Relaxed surfaces of Sc2TiN3 (I4/mmm)

Miller indices refer to the conventional cell with roughly a = 3.1 Å, c = 13.2 Å. A slab's termination, or an adsorbate's site, needn't be the most stable one. Unless it was free, the lattice is the bulk crystal's, which may come from another functional.

A (001) slab with O added as an adsorbate (24 N, 1 O, 16 Sc and 8 Ti atoms), relaxed in RPBE with the first 24 atoms held:
49
Lattice="6.2994 0 0 0 6.2994 0 0 0 25.9264" pbc="T T F"
Sc 0 0 6.261
Sc 3.15 0 6.261
N 1.575 1.575 6.255
N 4.725 1.575 6.255
Sc 0 3.15 6.261
Sc 3.15 3.15 6.261
N 1.575 4.725 6.255
N 4.725 4.725 6.255
N 0 0 8.376
N 3.15 0 8.376
Ti 1.575 1.575 8.406
Ti 4.725 1.575 8.406
N 0 3.15 8.376
N 3.15 3.15 8.376
Ti 1.575 4.725 8.406
Ti 4.725 4.725 8.406
N 1.575 1.575 10.534
N 4.725 1.575 10.534
N 1.575 4.725 10.534
N 4.725 4.725 10.534
Sc 0 0 10.582
Sc 3.15 0 10.582
Sc 0 3.15 10.582
Sc 3.15 3.15 10.582
Sc 1.575 1.581 12.827
Sc 1.575 4.719 12.827
N 0 0 12.886
N 3.15 0 12.886
Sc 4.725 1.579 12.875
N 0.007 3.15 12.91
N 3.142 3.15 12.91
Sc 4.725 4.721 12.875
Ti 0.078 0 15.07
Ti 3.071 0 15.07
N 1.575 1.575 15.072
N 4.725 1.619 15.05
Ti 0.074 3.15 15.119
Ti 3.075 3.15 15.119
N 1.575 4.725 15.072
N 4.725 4.68 15.05
N 3.261 0 16.97
N 6.188 0 16.97
Sc 4.725 1.583 17.145
Sc 4.725 4.716 17.145
N 3.151 3.15 17.155
N 6.298 3.15 17.155
Sc 1.575 1.44 17.526
Sc 1.575 4.859 17.526
O 1.575 0 18.889

A (001) slab (24 N, 16 Sc and 8 Ti atoms), relaxed in RPBE with the first 24 atoms held:
48
Lattice="6.2994 0 0 0 6.2994 0 0 0 25.9264" pbc="T T F"
Sc 0 0 6.261
Sc 3.15 0 6.261
N 1.575 1.575 6.255
N 4.725 1.575 6.255
Sc 0 3.15 6.261
Sc 3.15 3.15 6.261
N 1.575 4.725 6.255
N 4.725 4.725 6.255
N 0 0 8.376
N 3.15 0 8.376
Ti 1.575 1.575 8.406
Ti 4.725 1.575 8.406
N 0 3.15 8.376
N 3.15 3.15 8.376
Ti 1.575 4.725 8.406
Ti 4.725 4.725 8.406
N 1.575 1.575 10.534
N 4.725 1.575 10.534
N 1.575 4.725 10.534
N 4.725 4.725 10.534
Sc 0 0 10.582
Sc 3.15 0 10.582
Sc 0 3.15 10.582
Sc 3.15 3.15 10.582
N 0 0 12.894
N 3.15 0 12.894
Sc 1.575 1.575 12.852
Sc 4.725 1.574 12.852
N 0 3.15 12.894
N 3.15 3.15 12.894
Sc 1.575 4.724 12.852
Sc 4.725 4.725 12.852
Ti -0.001 0 15.026
Ti 3.15 0 15.026
Ti 0 3.15 15.025
Ti 3.15 3.15 15.025
N 1.575 1.576 15.052
N 4.725 1.574 15.051
N 1.575 4.724 15.052
N 4.725 4.726 15.051
N 0 0 17.173
N 3.15 0 17.173
Sc 1.575 1.575 17.165
Sc 4.725 1.575 17.167
N 0 3.15 17.174
N 3.15 3.15 17.174
Sc 1.575 4.724 17.165
Sc 4.725 4.724 17.167
